Crystal record: Cd3Zn2S4Te (Imm2)

This crystal was derived from Cd3Zn2Se4Te (Imm2; itself a constructed crystal) by replacing Se by S.

Structure relaxed by HSE06 in our DFT code. Also run on that structure: r2SCAN+SOC (our DFT code). Relaxed separately: r2SCAN (our DFT code) and the machine-learned potential SevenNet-l3i5.

Computing times, on virtual CPUs of a shared AMD EPYC server
Method | k-points | One run
HSE06 (our DFT code) | 4×4×4 | 92 s on 2 CPUs
r2SCAN (our DFT code) | 6×6×6 | 2 min on 1 CPU
r2SCAN+SOC (our DFT code) | 6×6×6 | 93 s on 4 CPUs
PBEsol0 (our DFT code) | 4×4×4 | 1.8 min on 2 CPUs
SevenNet-l3i5 | n/a | under 1 s on 1 CPU
One run is the wall time to compute the 10-atom cell from scratch, at fixed geometry with those k-points, plus any analysis of its bands, orbitals and charges, which differs between methods. Semilocal runs correct the energies, forces and stresses of HSE06 (our DFT code) and PBEsol0 (our DFT code) for a coarse k-mesh, and a single run's time leaves them out.

The formation energy's elemental references include the S8 molecule. The HSE06 k-mesh is coarse, which can put its gap about 0.05 eV off.

Orthorhombic, Imm2 (No. 44), with a = 4.101 Å, b = 20.939 Å, c = 5.742 Å
Zn 4d (0, 0.2043, 0.029)
S 4d (0, 0.1118, 0.796), 4d (0, 0.2894, 0.752)
Cd 2a (0, 0, 0.977), 4d (0, 0.3829, 0.034)
Te 2b (1/2, 0, 0.301)

Zn has 4 S at 2.35 to 2.42 Å.

Band gap (eV): HSE06 gives 1.31, r2SCAN gives 0.86, r2SCAN+SOC gives 0.84
Formation energy (eV/atom): HSE06 gives −0.768, r2SCAN gives −0.787, SevenNet-l3i5 gives −0.628
Volume per atom (Å³): HSE06 gives 24.65, r2SCAN gives 24.38, SevenNet-l3i5 gives 25.23
Bulk modulus (GPa): SevenNet-l3i5 gives 53
Harmonic-mean electron mass (m_e): r2SCAN gives 0.144
Harmonic-mean hole mass (m_e): r2SCAN gives 0.55
Shear modulus (GPa): SevenNet-l3i5 gives 18
Debye temperature from elasticity (K): SevenNet-l3i5 gives 221

In HSE06 the gap is nearly direct. Local-orbital optB88-vdW in the program CP2K disagrees on the band gap, giving 0.19 eV. The hybrid PBEsol0 in our DFT code disagrees on the band gap, giving 1.92 eV.

At 0 K, HSE06 finds no imaginary vibration at the zone centre.